Relaxed point defects in CoNi3Si4 (P21/m)

Each is one defect in a periodic cell, named by the atoms that it adds and removes. Nearby atoms may have rearranged, and its site needn't be the most stable one. Unless it was free, the lattice is the bulk crystal's, which may come from another functional.

One interstitial F atom (Co12FNi36Si48), relaxed in r2SCAN with the lattice free:
97
Lattice="5.1021 0 11.3431 15.3637 0 11.3419 5.0734 9.8595 22.6869" pbc="T T T"
Ni 5.131 0.864 7.394
Si 8.683 0.854 8.949
Co 5.061 2.538 9.582
Si 11.162 0.923 10.824
Si 5.938 0.875 10.856
Si 9.335 2.466 11.732
Si 4.225 2.494 11.813
Ni 12.839 0.829 12.417
Ni 7.606 1.07 12.532
Co 15.375 0.781 13.071
Co 10.307 0.948 13.104
Co 5.116 4.189 13.099
Si 6.603 2.549 13.742
Si 11.879 2.497 13.719
Si 8.607 0.84 14.599
Si 13.723 0.82 14.594
Si 8.588 4.086 14.607
Ni 10.196 2.477 15.269
Ni 5.065 5.745 15.269
Ni 7.604 2.459 15.93
Ni 12.758 2.471 15.913
Si 11.141 0.831 16.549
Si 16.274 0.826 16.568
Si 6.015 4.111 16.568
Si 11.146 4.112 16.568
Si 9.283 2.484 17.437
Si 14.42 2.473 17.462
Ni 17.951 0.83 18.103
Ni 12.811 0.85 18.07
Ni 7.682 4.12 18.094
Ni 12.813 4.103 18.094
Ni 10.25 4.108 18.744
Ni 5.103 7.359 18.738
Ni 15.406 0.841 18.751
Si 11.837 2.468 19.42
Si 16.99 2.483 19.413
Si 6.706 5.755 19.421
Si 18.896 0.848 20.335
Si 8.591 4.133 20.299
Si 13.722 4.089 20.299
Co 15.32 2.531 20.902
Co 10.189 5.691 20.903
Ni 12.72 2.443 21.589
Ni 17.89 2.501 21.599
Ni 12.759 5.721 21.6
Ni 7.59 5.78 21.59
Si 11.096 4.107 22.26
Si 16.227 4.116 22.26
Si 9.306 5.757 23.076
Si 14.457 5.729 23.156
Ni 12.802 4.087 23.763
Ni 17.933 4.135 23.763
Ni 12.81 7.394 23.761
Ni 7.577 7.153 23.876
Co 15.349 4.034 24.441
Co 10.278 7.275 24.448
Si 11.85 5.726 25.063
Si 16.835 5.674 25.085
Si 6.62 9.041 25.123
Si 18.821 4.137 25.95
Si 8.578 7.383 25.943
Si 13.694 7.403 25.938
Ni 20.386 2.476 26.626
Ni 15.255 5.746 26.627
Ni 10.155 9.041 26.606
Ni 12.729 5.752 27.257
Ni 17.837 5.763 27.273
Ni 7.6 9.041 27.271
Ni 12.72 9.041 27.266
Si 11.112 7.392 27.893
Si 16.245 7.397 27.912
Si 19.516 5.738 28.779
Si 14.392 5.75 28.806
Si 9.263 9.041 28.816
Si 14.385 9.041 28.827
Ni 12.783 7.372 29.414
Ni 17.922 7.392 29.447
Ni 20.483 4.115 30.086
Ni 15.377 7.382 30.094
Si 11.729 9.041 30.609
Si 16.961 5.739 30.757
Si 16.961 9.041 30.756
Si 13.756 7.369 31.636
Si 18.868 7.375 31.679
Co 20.396 5.685 32.267
Co 10.124 9.041 32.254
Co 15.321 9.041 32.277
Ni 12.608 9.041 32.576
Ni 17.845 9.041 32.924
Si 16.235 7.3 33.511
Si 21.273 7.348 33.542
F 13.285 9.041 34.443
Si 19.554 9.041 34.424
Si 14.967 9.041 34.553
Co 20.449 7.442 35.757
Si 16.892 9.041 36.401
Ni 20.36 9.041 37.985
